Relaxed point defects in Ca3Nb4O12F2 (C2/c)

Each is one defect in a periodic cell, named by the atoms that it adds and removes. Nearby atoms may have rearranged, and its site needn't be the most stable one. Unless it was free, the lattice is the bulk crystal's, which may come from another functional.

Nb in place of one O atom (Ca24F16Nb33O95, charge +7), loosely relaxed in r2SCAN:
168
Lattice="0 -11.436 0 0.0079 -5.718 -10.4821 17.7481 2.859 0.0796" pbc="T T T"
O 1.559 -13.982 -10.366
O 6.103 -11.106 -10.387
F 8.948 -8.494 -10.38
O 3.812 -15.134 -9.88
O 11.581 -11.885 -9.899
O 3.694 -9.359 -9.889
O 16.401 -9.071 -9.889
O 3.998 -6.576 -9.903
O 11.459 -6.253 -9.894
O 16.458 -3.318 -9.876
F 8.695 -14.441 -9.812
O 3.918 -12.225 -9.8
Nb 6.873 -4.166 -9.558
Nb 12.719 -7.467 -9.369
Nb 15.28 -4.588 -9.351
Nb 12.703 -13.178 -9.343
Nb 15.277 -10.374 -9.346
Ca 7.656 -12.459 -9.211
Ca 17.729 -12.939 -9.117
Ca 10.348 -9.993 -9.072
Ca 7.528 -7.379 -9.089
Ca 17.638 -7.329 -9.096
Ca 10.44 -4.383 -9.102
Nb 2.543 -7.899 -9.017
Nb 2.568 -13.263 -8.86
Nb 5.092 -10.399 -8.871
Nb 3.659 -5.109 -8.641
O 14.138 -12.2 -8.423
O 13.904 -9.327 -8.445
O 6.299 -9.152 -8.387
O 14.097 -6.444 -8.438
O 1.949 -6.204 -8.401
O 5.769 -5.145 -8.367
O 13.848 -3.613 -8.424
O 1.325 -12.147 -8.219
F 8.3 -5.083 -8.134
O 2.046 -15.172 -7.985
F 6.911 -14.261 -8.011
O 16.396 -11.108 -7.909
O 11.715 -8.234 -7.902
O 16.326 -5.334 -7.891
O 11.58 -2.541 -7.929
O 6.031 -11.797 -7.757
F 8.941 -11.38 -7.794
O 1.454 -8.99 -7.814
F 8.946 -8.397 -7.726
O 3.841 -7.891 -7.351
O 11.618 -10.93 -7.301
O 3.785 -10.693 -7.27
O 16.417 -8.055 -7.298
O 16.526 -2.349 -7.321
O 3.735 -13.599 -7.165
O 11.486 -5.224 -7.244
Nb 15.337 -12.537 -6.752
Nb 12.789 -9.668 -6.755
Nb 15.272 -6.765 -6.755
O 3.912 -5.235 -6.698
Nb 12.71 -3.966 -6.741
Ca 7.675 -9.887 -6.485
Ca 10.382 -12.68 -6.402
Ca 17.6 -9.808 -6.395
Ca 10.361 -7.172 -6.367
Ca 17.693 -4.143 -6.447
Nb 2.477 -9.679 -6.264
Nb 5.039 -12.504 -6.224
Ca 7.338 -4.219 -6.229
Nb 2.482 -3.905 -6.017
O 6.356 -7.926 -5.898
O 14.159 -10.678 -5.818
O 13.911 -7.798 -5.824
Nb 4.754 -7.112 -5.839
O 14.094 -4.961 -5.809
O 13.929 -2.098 -5.846
O 1.335 -10.873 -5.602
O 1.282 -5.16 -5.601
O 6.159 -2.304 -5.557
F 8.957 -2.869 -5.453
F 8.822 -5.725 -5.383
O 5.989 -10.918 -5.272
O 11.733 -8.908 -5.299
O 16.346 -6.034 -5.299
O 11.718 -3.165 -5.288
O 16.358 -0.326 -5.287
O 1.532 -13.818 -5.229
F 8.843 -11.402 -5.183
O 1.549 -8.094 -5.212
F 8.976 -8.636 -5.055
O 5.94 -5.532 -5.056
O 3.876 -9.026 -4.858
O 11.641 -11.896 -4.656
O 16.421 -3.34 -4.696
O 3.81 -12.078 -4.611
O 16.383 -9.046 -4.637
O 11.579 -6.218 -4.646
O 3.705 -3.639 -4.433
O 3.852 -6.5 -4.194
Nb 15.273 -10.368 -4.099
Nb 12.766 -7.482 -4.133
Nb 15.301 -4.637 -4.121
Nb 12.792 -1.762 -4.141
Ca 7.724 -1.619 -3.961
Ca 10.401 -10.081 -3.864
Ca 7.669 -7.168 -3.933
Ca 10.294 -4.376 -3.936
Nb 5.009 -10.29 -3.758
Ca 17.6 -7.284 -3.81
Ca 17.589 -1.56 -3.775
Nb 2.477 -1.718 -3.611
Nb 2.301 -7.499 -3.547
Nb 5.071 -4.708 -3.52
O 13.883 -9.359 -3.19
O 6.172 -9.017 -3.192
O 14.14 -6.478 -3.188
O 13.921 -3.622 -3.208
O 14.162 -0.76 -3.19
O 6.351 -3.507 -3.101
O 1.302 -11.957 -3.013
O 1.234 -6.201 -2.967
O 6.088 -11.83 -2.782
O 11.713 -8.232 -2.679
F 8.861 -5.707 -2.671
O 16.345 -5.38 -2.659
O 11.765 -2.491 -2.673
F 9.038 -0.224 -2.661
O 16.355 0.33 -2.651
O 1.442 -9.016 -2.56
O 1.539 -3.318 -2.636
F 9.032 -2.915 -2.624
F 8.97 -8.503 -2.396
O 6.094 -6.247 -2.408
O 3.846 -10.688 -2.115
O 11.583 -5.187 -2.092
Ca 7.66 -10.172 -1.975
O 16.395 -8.09 -2.014
O 16.396 -2.384 -1.985
O 3.712 -2.127 -2.015
O 11.567 0.502 -1.989
O 3.659 -7.861 -1.861
O 3.957 -5.073 -1.819
Nb 12.725 -9.643 -1.497
Nb 15.257 -6.792 -1.482
Nb 12.756 -3.939 -1.529
Nb 15.278 -1.068 -1.467
Ca 10.361 -6.975 -1.303
Ca 7.687 -4.184 -1.302
Ca 10.349 -1.464 -1.263
Nb 5.112 -1.064 -1.231
Ca 17.641 1.568 -1.197
Nb 2.492 -9.68 -1.079
Ca 17.64 -4.204 -1.126
Nb 2.442 -4.056 -1.119
Nb 5.08 -6.924 -0.967
O 14.135 -4.946 -0.574
O 13.876 -2.056 -0.56
O 13.87 -7.785 -0.537
O 6.322 -2.207 -0.548
O 14.113 0.797 -0.549
O 1.447 -10.967 -0.393
O 1.343 -5.264 -0.396
O 6.007 0.642 -0.432
O 11.637 -8.856 -0.065
O 6.273 -8.22 -0.115
O 11.713 -3.192 -0.058
O 16.347 -6.048 -0.04
F 8.981 -5.575 -0.038
O 1.45 -2.533 -0.02
O 16.326 -0.307 -0.01
F 8.411 0.315 0.029

Nb in place of one O atom (Ca24F16Nb33O95, charge -1), loosely relaxed in r2SCAN:
168
Lattice="0 -11.436 0 0.0079 -5.718 -10.4821 17.7481 2.859 0.0796" pbc="T T T"
F 9.088 -14.301 -10.408
O 6.085 -10.968 -10.372
F 8.986 -8.616 -10.395
O 1.44 -8.218 -10.352
F 8.813 -5.721 -10.428
O 1.337 -13.925 -10.322
O 16.425 -9.081 -9.956
O 3.649 -14.9 -9.901
O 11.526 -11.973 -9.928
O 11.518 -6.25 -9.923
O 16.409 -3.355 -9.935
O 3.859 -12.148 -9.79
O 3.674 -9.303 -9.805
O 3.897 -6.474 -9.766
Nb 12.714 -13.219 -9.377
Nb 15.292 -10.356 -9.381
Nb 12.711 -7.495 -9.379
Nb 15.282 -4.639 -9.374
Ca 0.028 -10.138 -9.183
Ca 7.61 -12.986 -9.129
Ca 17.749 -12.979 -9.052
Ca 10.204 -10.12 -9.097
Ca 7.623 -7.311 -9.06
Nb 5.085 -4.729 -9.071
Ca 10.228 -4.392 -9.069
Nb 2.483 -13.21 -8.871
Nb 5.071 -10.327 -8.876
Nb 2.464 -7.472 -8.875
O 6.426 -15.02 -8.561
O 13.877 -9.364 -8.458
O 14.11 -6.498 -8.453
O 14.103 -12.211 -8.447
O 13.877 -3.651 -8.444
O 1.338 -11.918 -8.325
O 6.261 -9.104 -8.272
O 1.313 -6.218 -8.284
O 16.29 -11.05 -7.863
O 11.725 -8.181 -7.851
O 16.29 -5.333 -7.863
O 6.05 -11.852 -7.811
F 8.836 -11.483 -7.821
O 1.442 -8.948 -7.768
O 6.052 -6.179 -7.819
F 8.869 -5.795 -7.827
F 8.994 -2.882 -7.775
O 11.725 -2.472 -7.848
O 1.455 -14.646 -7.739
F 8.988 -8.63 -7.749
O 11.529 -10.925 -7.295
O 16.433 -8.077 -7.325
O 11.531 -5.214 -7.278
O 16.41 -2.358 -7.309
O 3.642 -13.51 -7.187
O 3.895 -10.656 -7.176
O 3.625 -7.822 -7.186
O 3.861 -4.949 -7.224
Nb 15.272 -12.516 -6.75
Nb 12.711 -9.668 -6.765
Nb 15.289 -6.807 -6.759
Nb 12.706 -3.95 -6.745
Ca 7.534 -4.263 -6.605
Ca 0.049 -12.755 -6.549
Ca 10.192 -12.818 -6.472
Ca 7.547 -9.962 -6.488
Ca 0.007 -7.012 -6.541
Ca 10.198 -7.104 -6.448
Nb 5.094 -12.535 -6.275
Nb 2.48 -9.657 -6.29
Nb 5.062 -6.812 -6.301
Nb 2.526 -3.966 -6.278
O 14.101 -10.666 -5.832
O 13.88 -7.796 -5.833
O 14.101 -4.949 -5.826
O 6.254 -2.404 -5.797
O 13.873 -2.083 -5.825
O 1.343 -10.94 -5.709
O 6.229 -8.063 -5.682
O 1.336 -5.212 -5.71
F 8.844 -11.445 -5.213
O 11.714 -8.963 -5.242
F 8.929 -8.634 -5.154
O 1.425 -8.211 -5.153
O 16.282 -6.097 -5.242
F 8.791 -5.744 -5.219
O 6.023 -5.319 -5.199
O 11.705 -3.254 -5.225
F 8.913 -2.897 -5.175
O 16.284 -0.381 -5.245
O 1.455 -13.928 -5.103
O 6.095 -11.142 -5.149
O 11.525 -11.958 -4.687
O 16.424 -9.077 -4.724
O 11.506 -6.244 -4.665
O 16.424 -3.356 -4.694
O 3.892 -12.237 -4.572
O 3.633 -9.311 -4.601
O 3.853 -6.483 -4.595
O 3.65 -3.625 -4.565
Nb 15.287 -10.345 -4.14
Nb 12.707 -7.488 -4.135
Nb 15.278 -4.627 -4.134
Nb 12.705 -1.773 -4.13
Ca 0.01 -10.144 -3.959
Ca 0.037 -4.394 -3.951
Ca 10.22 -10.118 -3.907
Ca 7.519 -7.289 -3.878
Ca 10.144 -4.382 -3.891
Ca 7.517 -1.504 -3.931
Nb 4.885 -10.466 -3.666
Nb 2.45 -7.471 -3.68
Nb 5.062 -4.632 -3.662
Nb 2.46 -1.774 -3.608
O 13.871 -9.357 -3.224
O 14.098 -6.483 -3.216
O 13.862 -3.631 -3.22
O 14.101 -0.765 -3.213
O 1.275 -11.95 -3.087
O 1.336 -6.175 -3.093
O 6.238 -3.374 -3.093
O 6.226 -9.177 -2.941
F 9.027 -8.542 -2.582
O 11.738 -8.167 -2.592
O 6.022 -6.108 -2.591
F 8.788 -5.734 -2.6
O 16.251 -5.306 -2.604
F 8.943 -2.834 -2.554
O 11.72 -2.442 -2.597
F 8.849 -0.04 -2.609
O 16.281 0.401 -2.625
O 1.316 -8.884 -2.53
O 1.425 -3.227 -2.496
O 6.025 -0.408 -2.488
O 3.617 -10.814 -2.084
O 16.419 -8.068 -2.092
O 11.498 -5.174 -2.076
O 16.427 -2.338 -2.096
O 11.499 0.529 -2.057
O 3.599 -7.842 -1.995
O 3.873 -4.94 -1.95
O 3.606 -2.122 -1.91
Nb 12.704 -9.67 -1.517
Nb 15.274 -6.801 -1.518
Nb 12.702 -3.944 -1.522
Nb 15.28 -1.077 -1.52
Ca 7.835 -9.911 -1.294
Ca 0.018 -6.99 -1.338
Ca 10.201 -7.012 -1.267
Ca 7.564 -4.176 -1.279
Ca 0.006 -1.305 -1.291
Nb 4.969 -9.321 -1.216
Ca 10.189 -1.374 -1.235
Nb 2.275 -9.632 -1.008
Nb 5.012 -6.678 -1.015
Nb 2.488 -3.918 -1.015
Nb 5.057 -1.081 -0.98
O 13.869 -7.797 -0.595
O 14.089 -4.944 -0.589
O 13.875 -2.077 -0.596
O 14.105 0.766 -0.595
O 1.343 -5.21 -0.463
O 1.3 -11.02 -0.357
O 6.402 -7.937 -0.431
O 6.325 -2.236 -0.389
O 11.753 -9.012 0.036
O 16.258 -6.122 0.009
F 8.833 -5.684 0.022
O 11.718 -3.261 0.012
O 16.289 -0.382 -0.008

Nb in place of one O atom (Ca24F16Nb33O95, charge -3), loosely relaxed in r2SCAN:
168
Lattice="0 -11.436 0 0.0079 -5.718 -10.4821 17.7481 2.859 0.0796" pbc="T T T"
F 8.972 -14.285 -10.413
O 6.096 -11.092 -10.35
F 8.944 -8.585 -10.426
O 1.479 -8.13 -10.437
O 16.244 -6.176 -10.406
O 6.183 -5.38 -10.414
O 16.371 -9.088 -9.993
O 16.385 -3.394 -9.988
O 11.501 -11.97 -9.941
O 11.519 -6.235 -9.934
O 3.66 -9.31 -9.804
O 3.918 -6.423 -9.817
O 4.023 -12.128 -9.592
Nb 12.688 -13.219 -9.399
Nb 15.245 -10.354 -9.401
Nb 12.701 -7.486 -9.391
Nb 15.269 -4.67 -9.362
Ca 0.091 -10.303 -9.155
Ca 7.548 -7.219 -9.172
Ca 17.5 -13.007 -9.073
Ca 7.539 -12.912 -9.142
Ca 10.167 -10.08 -9.12
Ca 10.179 -4.355 -9.109
Nb 2.636 -13.39 -8.985
Nb 5.078 -10.333 -8.884
Nb 2.51 -7.574 -8.905
Nb 2.633 -4.824 -8.921
Nb 5.261 -4.651 -8.828
O 14.068 -12.216 -8.458
O 13.851 -9.358 -8.465
O 13.845 -3.661 -8.469
O 1.317 -12.092 -8.414
O 6.299 -9.075 -8.366
O 14.094 -6.501 -8.447
O 6.241 -14.651 -8.26
O 1.198 -6.309 -8.263
O 1.334 -14.755 -7.921
F 8.859 -11.462 -7.857
O 16.241 -11.073 -7.885
F 8.857 -5.738 -7.865
O 11.702 -2.457 -7.86
O 1.442 -9.019 -7.799
F 8.967 -8.57 -7.799
O 11.716 -8.16 -7.849
O 16.242 -5.301 -7.812
F 8.958 -2.852 -7.786
O 6.135 -11.744 -7.702
O 6.176 -6.088 -7.69
O 11.514 -10.907 -7.311
O 16.408 -8.087 -7.319
O 11.502 -5.192 -7.299
O 16.3 -2.381 -7.278
O 3.945 -10.65 -7.17
O 3.688 -7.888 -7.231
O 3.953 -5.118 -7.162
O 3.609 -13.486 -6.996
Nb 12.692 -9.655 -6.761
Nb 12.68 -3.938 -6.756
Ca 0.124 -12.795 -6.675
Nb 15.22 -12.487 -6.725
Nb 15.283 -6.804 -6.749
Ca 10.169 -12.788 -6.491
Ca 7.514 -9.935 -6.537
Ca 10.149 -7.069 -6.494
Ca 0.012 -7.005 -6.511
Ca 7.52 -4.207 -6.508
Nb 2.483 -9.696 -6.312
Nb 2.535 -3.911 -6.313
Nb 5.083 -12.51 -6.245
Nb 5.019 -6.845 -6.232
O 14.089 -10.644 -5.83
O 13.855 -7.789 -5.838
O 1.317 -5.175 -5.772
O 14.076 -4.938 -5.836
O 13.817 -2.063 -5.829
O 1.355 -10.993 -5.744
O 6.237 -8.102 -5.717
O 6.257 -2.343 -5.673
F 8.828 -11.416 -5.239
O 11.696 -8.975 -5.231
F 8.932 -8.584 -5.176
O 1.449 -8.252 -5.23
O 16.256 -6.116 -5.212
F 8.825 -5.688 -5.235
O 11.695 -3.251 -5.222
F 8.947 -2.87 -5.171
O 16.242 -0.406 -5.206
O 1.43 -13.914 -5.142
O 6.088 -11.067 -5.102
O 6.084 -5.391 -5.118
O 11.494 -11.946 -4.688
O 16.456 -9.099 -4.736
O 11.487 -6.242 -4.687
O 16.401 -3.351 -4.69
O 3.654 -9.367 -4.613
O 3.863 -6.526 -4.64
O 3.935 -12.189 -4.507
O 3.648 -3.666 -4.47
Nb 15.314 -10.337 -4.116
Nb 12.676 -7.49 -4.15
Nb 15.248 -4.617 -4.146
Nb 12.684 -1.747 -4.122
Ca 0.09 -10.164 -3.983
Ca 0.11 -4.391 -3.997
Ca 10.146 -10.085 -3.889
Ca 7.472 -7.217 -3.905
Ca 10.145 -4.369 -3.878
Ca 7.522 -1.526 -3.911
Nb 2.407 -7.561 -3.652
Nb 2.509 -1.795 -3.693
Nb 5.037 -10.322 -3.623
Nb 5.063 -4.724 -3.592
O 13.869 -9.336 -3.228
O 14.07 -6.473 -3.232
O 13.832 -3.62 -3.225
O 14.087 -0.748 -3.211
O 1.387 -11.922 -3.091
O 6.294 -9.115 -3.106
O 1.331 -6.187 -3.14
O 6.247 -3.428 -3.1
O 1.382 -8.912 -2.607
F 8.967 -8.555 -2.563
O 11.715 -8.16 -2.601
F 8.795 -5.745 -2.62
O 16.204 -5.268 -2.601
O 11.691 -2.433 -2.601
F 8.825 -0.029 -2.618
O 6.078 -11.837 -2.544
O 5.983 -6.152 -2.496
O 1.456 -3.202 -2.543
F 8.936 -2.856 -2.549
O 16.263 0.483 -2.545
O 3.745 -7.826 -2.186
O 16.433 -8.024 -2.128
O 11.48 -5.174 -2.075
O 16.431 -2.284 -2.137
O 11.504 0.532 -2.086
O 3.988 -10.597 -1.907
O 3.859 -4.98 -1.868
O 3.657 -2.07 -1.939
Nb 15.251 -6.79 -1.56
Nb 12.703 -9.669 -1.538
Nb 12.674 -3.931 -1.53
Nb 15.29 -1.051 -1.501
Ca 0.003 -6.953 -1.395
Ca 7.566 -9.914 -1.306
Ca 10.153 -7.052 -1.268
Ca 7.489 -4.245 -1.298
Ca 10.155 -1.347 -1.252
Ca 0.152 -1.097 -1.285
Nb 2.485 -3.901 -1.059
Nb 2.724 -9.322 -0.974
Nb 5.077 -1.059 -1.04
Nb 4.951 -6.928 -0.856
O 13.862 -7.793 -0.611
O 14.045 -4.949 -0.595
O 13.857 -2.075 -0.611
O 14.081 0.763 -0.589
O 6.285 -8.094 -0.457
O 1.274 -5.124 -0.526
O 6.225 -2.359 -0.488
O 1.423 -10.679 -0.221
O 1.603 -7.85 -0.174
O 11.719 -8.995 0.001
O 16.229 -6.092 -0.034
F 8.834 -5.677 0.001
O 11.698 -3.254 0.011
F 8.87 0.047 0.001

Nb in place of one O atom (Ca24F16Nb33O95, charge +2, atomic moments summing to 0.8 μB), loosely relaxed in r2SCAN:
168
Lattice="0 -11.436 0 0.0079 -5.718 -10.4821 17.7481 2.859 0.0796" pbc="T T T"
F 8.938 -14.302 -10.427
O 6.019 -11.074 -10.45
F 8.954 -8.6 -10.416
O 1.432 -8.247 -10.356
O 1.956 -14.308 -10.287
O 16.41 -9.049 -9.959
O 16.365 -3.354 -9.956
O 3.868 -12.227 -9.866
O 11.526 -11.945 -9.923
O 11.519 -6.223 -9.92
O 3.648 -9.34 -9.828
O 3.817 -6.444 -9.814
Nb 12.709 -13.2 -9.387
Nb 15.26 -10.319 -9.4
Nb 12.697 -7.479 -9.382
Nb 15.241 -4.651 -9.376
Ca 7.582 -12.943 -9.173
Ca 7.619 -7.241 -9.155
Ca 17.415 -12.971 -9.06
Ca 10.206 -10.092 -9.116
Ca 17.717 -7.286 -9.104
Nb 2.538 -4.644 -9.113
Ca 10.201 -4.353 -9.113
Nb 5.084 -10.362 -8.918
Nb 2.501 -7.646 -8.882
Nb 5.268 -4.681 -8.879
Nb 2.576 -13.146 -8.797
O 14.112 -12.204 -8.459
O 13.879 -9.342 -8.452
O 14.113 -6.476 -8.466
O 13.855 -3.643 -8.462
O 1.207 -12.033 -8.372
O 6.243 -14.715 -8.288
O 6.263 -9.126 -8.347
O 1.414 -6.251 -8.222
O 16.294 -11.088 -7.929
O 16.311 -5.342 -7.906
O 11.717 -2.448 -7.858
O 1.413 -14.755 -7.785
F 8.95 -14.259 -7.805
O 6.015 -11.858 -7.825
F 8.801 -11.442 -7.849
F 8.963 -8.543 -7.803
O 11.724 -8.164 -7.847
O 6.046 -6.151 -7.763
F 8.799 -5.714 -7.845
O 1.465 -9.018 -7.746
O 11.516 -10.898 -7.301
O 16.411 -8.073 -7.311
O 11.496 -5.181 -7.3
O 3.799 -4.891 -7.283
O 16.345 -2.378 -7.264
O 3.838 -10.697 -7.248
O 3.697 -7.866 -7.207
O 3.589 -13.497 -7.087
Nb 12.7 -9.647 -6.759
Nb 15.268 -6.785 -6.77
Nb 12.68 -3.931 -6.757
Nb 15.225 -12.493 -6.729
Ca 10.197 -12.767 -6.503
Ca 7.622 -9.906 -6.538
Ca 17.685 -9.886 -6.476
Ca 10.194 -7.041 -6.497
Ca 7.609 -4.179 -6.509
Ca 17.713 -4.155 -6.445
Nb 5.099 -12.515 -6.258
Nb 2.489 -9.707 -6.236
Nb 5.04 -6.841 -6.225
Nb 2.479 -3.886 -6.145
O 14.111 -10.652 -5.836
O 13.881 -7.78 -5.832
O 14.095 -4.93 -5.849
O 13.85 -2.06 -5.815
O 6.232 -8.066 -5.675
O 1.311 -5.151 -5.654
O 6.259 -2.323 -5.675
O 1.352 -10.976 -5.647
O 16.302 -6.035 -5.299
O 16.317 -0.325 -5.29
F 8.809 -11.415 -5.224
O 6.044 -11.015 -5.235
O 11.722 -8.962 -5.23
F 8.953 -8.587 -5.187
O 1.473 -8.198 -5.161
F 8.797 -5.694 -5.214
O 5.984 -5.282 -5.215
O 11.709 -3.24 -5.224
F 8.969 -2.881 -5.181
O 1.465 -13.813 -5.077
O 11.498 -11.945 -4.682
O 16.435 -9.052 -4.676
O 11.505 -6.229 -4.686
O 16.409 -3.315 -4.686
O 3.842 -6.478 -4.601
O 3.904 -12.208 -4.547
O 3.659 -9.361 -4.55
O 3.639 -3.574 -4.492
Nb 15.25 -4.593 -4.16
Nb 15.276 -10.33 -4.135
Nb 12.696 -7.475 -4.146
Nb 12.68 -1.753 -4.121
Ca 10.201 -10.088 -3.879
Ca 7.621 -7.235 -3.897
Ca 17.686 -7.21 -3.898
Ca 10.199 -4.376 -3.865
Ca 7.643 -1.543 -3.9
Ca 17.697 -1.497 -3.817
Nb 5.12 -10.328 -3.683
Nb 2.432 -7.453 -3.645
Nb 5.066 -4.634 -3.636
Nb 2.498 -1.669 -3.59
O 13.887 -9.339 -3.207
O 14.107 -6.476 -3.229
O 13.855 -3.621 -3.21
O 14.105 -0.752 -3.222
O 6.326 -9.119 -3.112
O 1.335 -6.139 -3.09
O 6.267 -3.415 -3.077
O 1.594 -11.644 -2.817
O 16.269 -5.318 -2.677
O 16.307 0.375 -2.657
O 6.064 -11.894 -2.617
F 8.982 -8.551 -2.56
O 11.727 -8.168 -2.615
O 5.996 -6.17 -2.594
F 8.804 -5.738 -2.591
O 11.705 -2.452 -2.6
F 8.825 -0.023 -2.602
O 1.265 -8.8 -2.506
O 1.439 -3.124 -2.501
F 8.958 -2.855 -2.542
O 16.456 -8.046 -2.078
O 11.51 -5.189 -2.06
O 16.413 -2.358 -2.071
O 11.515 0.531 -2.069
O 4.035 -10.677 -1.967
O 3.63 -7.9 -2.021
O 3.856 -4.959 -1.959
O 3.67 -2.084 -1.95
Nb 15.267 -6.786 -1.554
Nb 12.7 -9.657 -1.525
Nb 12.693 -3.939 -1.518
Nb 15.258 -1.082 -1.522
Nb 2.355 -9.971 -1.407
Ca 7.634 -9.918 -1.301
Ca 7.597 -4.216 -1.27
Ca 17.718 -4.168 -1.256
Ca 10.211 -7.058 -1.245
Ca 10.2 -1.342 -1.24
Ca 17.698 1.538 -1.19
Nb 5.005 -6.87 -1.079
Nb 2.46 -3.955 -1.054
Nb 5.117 -1.085 -1.065
O 13.894 -7.778 -0.593
O 14.092 -4.947 -0.592
O 13.874 -2.078 -0.587
O 14.089 0.758 -0.6
O 6.152 -8.122 -0.467
O 1.338 -5.24 -0.481
O 6.244 -2.357 -0.463
O 1.289 -11.03 -0.243
O 16.332 -6.007 -0.097
O 11.713 -8.952 -0.005
F 8.816 -5.701 0.022
O 11.71 -3.238 0.01
O 16.298 -0.353 -0.045
F 8.832 0.022 0.024
O 6.114 0.358 0.011

Nb in place of one O atom (Ca24F16Nb33O95, charge +4, atomic moments summing to 0.9 μB), loosely relaxed in r2SCAN:
168
Lattice="0 -11.436 0 0.0079 -5.718 -10.4821 17.7481 2.859 0.0796" pbc="T T T"
F 8.927 -14.303 -10.415
F 8.958 -8.608 -10.406
O 1.433 -8.244 -10.38
O 2.238 -14.402 -10.236
O 16.401 -9.033 -9.962
O 16.369 -3.354 -9.965
O 3.831 -12.208 -9.87
O 11.534 -11.934 -9.919
O 11.512 -6.219 -9.916
O 3.647 -9.335 -9.837
O 3.805 -6.436 -9.736
Nb 12.711 -13.192 -9.385
Nb 15.257 -10.312 -9.399
Nb 12.689 -7.476 -9.383
Nb 15.226 -4.645 -9.386
Ca 7.606 -12.95 -9.158
Ca 17.344 -12.981 -9.071
Ca 10.221 -10.099 -9.11
Ca 7.663 -7.262 -9.14
Ca 17.656 -7.262 -9.12
Nb 2.541 -4.724 -9.13
Ca 10.207 -4.354 -9.108
Nb 5.094 -10.369 -8.922
Nb 2.498 -7.752 -8.871
Nb 5.32 -4.73 -8.828
Nb 2.593 -13.079 -8.727
O 14.131 -12.195 -8.464
O 14.112 -6.464 -8.479
O 13.857 -3.634 -8.463
O 1.196 -12.023 -8.378
O 13.885 -9.339 -8.447
O 6.254 -14.74 -8.261
O 6.272 -9.143 -8.341
O 1.439 -6.283 -8.287
O 16.328 -11.099 -7.954
O 1.573 -14.806 -7.874
O 16.322 -5.353 -7.941
O 11.719 -2.442 -7.859
F 8.952 -14.26 -7.792
O 6.001 -11.877 -7.837
F 8.795 -11.446 -7.839
F 8.977 -8.547 -7.791
O 11.723 -8.166 -7.848
F 8.791 -5.713 -7.831
O 1.472 -9.053 -7.749
O 6.057 -6.195 -7.744
O 11.515 -10.9 -7.296
O 3.804 -10.73 -7.272
O 16.403 -8.066 -7.316
O 11.491 -5.178 -7.301
O 3.766 -4.904 -7.321
O 16.347 -2.373 -7.259
O 3.715 -7.907 -7.186
O 3.605 -13.502 -7.079
Nb 12.694 -9.644 -6.757
Nb 15.247 -6.779 -6.782
Nb 12.672 -3.926 -6.761
Nb 15.214 -12.488 -6.728
Ca 10.207 -12.765 -6.494
Ca 7.667 -9.907 -6.529
Ca 17.612 -9.862 -6.454
Ca 10.212 -7.037 -6.489
Ca 7.659 -4.179 -6.475
Ca 17.671 -4.156 -6.457
Nb 5.133 -12.506 -6.24
Nb 2.5 -9.73 -6.205
Nb 5.055 -6.885 -6.202
Nb 2.527 -3.882 -6.08
O 14.09 -4.931 -5.861
O 14.111 -10.656 -5.843
O 13.879 -7.776 -5.832
O 13.855 -2.058 -5.809
O 1.318 -5.132 -5.685
O 6.273 -2.322 -5.659
O 1.348 -10.984 -5.631
O 6.236 -8.1 -5.629
O 16.328 -11.73 -5.316
O 16.305 -6.004 -5.338
F 8.801 -11.419 -5.208
O 6.045 -10.997 -5.242
O 11.721 -8.956 -5.23
F 8.963 -8.587 -5.176
O 1.483 -8.185 -5.187
F 8.802 -5.7 -5.195
O 5.979 -5.288 -5.225
O 11.705 -3.232 -5.228
F 8.98 -2.876 -5.159
O 1.5 -13.798 -5.128
O 11.492 -11.942 -4.676
O 16.406 -9.036 -4.672
O 11.507 -6.221 -4.683
O 16.402 -3.306 -4.695
O 3.832 -6.461 -4.621
O 3.908 -12.211 -4.544
O 3.645 -9.376 -4.517
O 3.654 -3.577 -4.475
Nb 15.231 -4.581 -4.176
Nb 15.248 -10.324 -4.136
Nb 12.691 -7.471 -4.143
Nb 12.67 -1.753 -4.12
Ca 10.212 -10.089 -3.871
Ca 7.667 -7.244 -3.877
Ca 17.604 -7.203 -3.925
Ca 7.678 -1.546 -3.872
Ca 10.216 -4.375 -3.849
Ca 17.645 -1.484 -3.834
Nb 5.141 -10.328 -3.676
Nb 2.421 -7.414 -3.684
Nb 5.103 -4.655 -3.622
Nb 2.49 -1.647 -3.591
O 13.878 -9.331 -3.2
O 14.109 -6.472 -3.234
O 13.852 -3.615 -3.208
O 14.096 -0.734 -3.232
O 6.322 -9.121 -3.079
O 1.314 -6.125 -3.113
O 6.286 -3.43 -3.06
O 1.611 -11.589 -2.83
O 16.269 -5.328 -2.713
O 16.308 0.373 -2.683
O 6.036 -11.901 -2.614
O 11.719 -8.167 -2.615
O 5.98 -6.206 -2.602
F 8.8 -5.735 -2.574
O 11.7 -2.457 -2.6
F 8.813 -0.017 -2.585
O 1.218 -8.801 -2.54
F 8.983 -8.557 -2.542
O 1.444 -3.115 -2.539
F 8.962 -2.858 -2.524
O 16.46 -8.038 -2.069
O 11.516 -5.194 -2.052
O 16.385 -2.343 -2.094
O 11.506 0.533 -2.059
O 3.57 -7.918 -2.031
O 3.847 -4.965 -1.972
O 4.017 -10.642 -1.932
O 3.65 -2.053 -1.946
Nb 15.258 -6.778 -1.558
Nb 2.325 -9.925 -1.512
Nb 12.685 -9.649 -1.521
Nb 12.694 -3.939 -1.513
Nb 15.229 -1.067 -1.531
Ca 7.66 -9.918 -1.282
Ca 17.625 -4.116 -1.298
Ca 10.224 -7.056 -1.232
Ca 7.628 -4.22 -1.248
Ca 10.21 -1.34 -1.233
Ca 17.653 1.53 -1.2
Nb 4.977 -6.878 -1.085
Nb 2.443 -3.959 -1.08
Nb 5.111 -1.089 -1.053
O 13.899 -7.772 -0.588
O 14.105 -4.946 -0.593
O 13.867 -2.073 -0.588
O 14.083 0.76 -0.606
O 1.326 -5.238 -0.494
O 6.09 -8.133 -0.44
O 6.234 -2.351 -0.449
O 1.346 -10.993 -0.267
O 16.363 -5.98 -0.126
O 16.3 -0.33 -0.079
O 11.707 -8.937 -0.002
F 8.808 -5.711 0.039
O 5.982 -5.362 0.013
O 11.709 -3.235 0.011
F 8.815 0.013 0.038
O 6.082 0.376 0.011
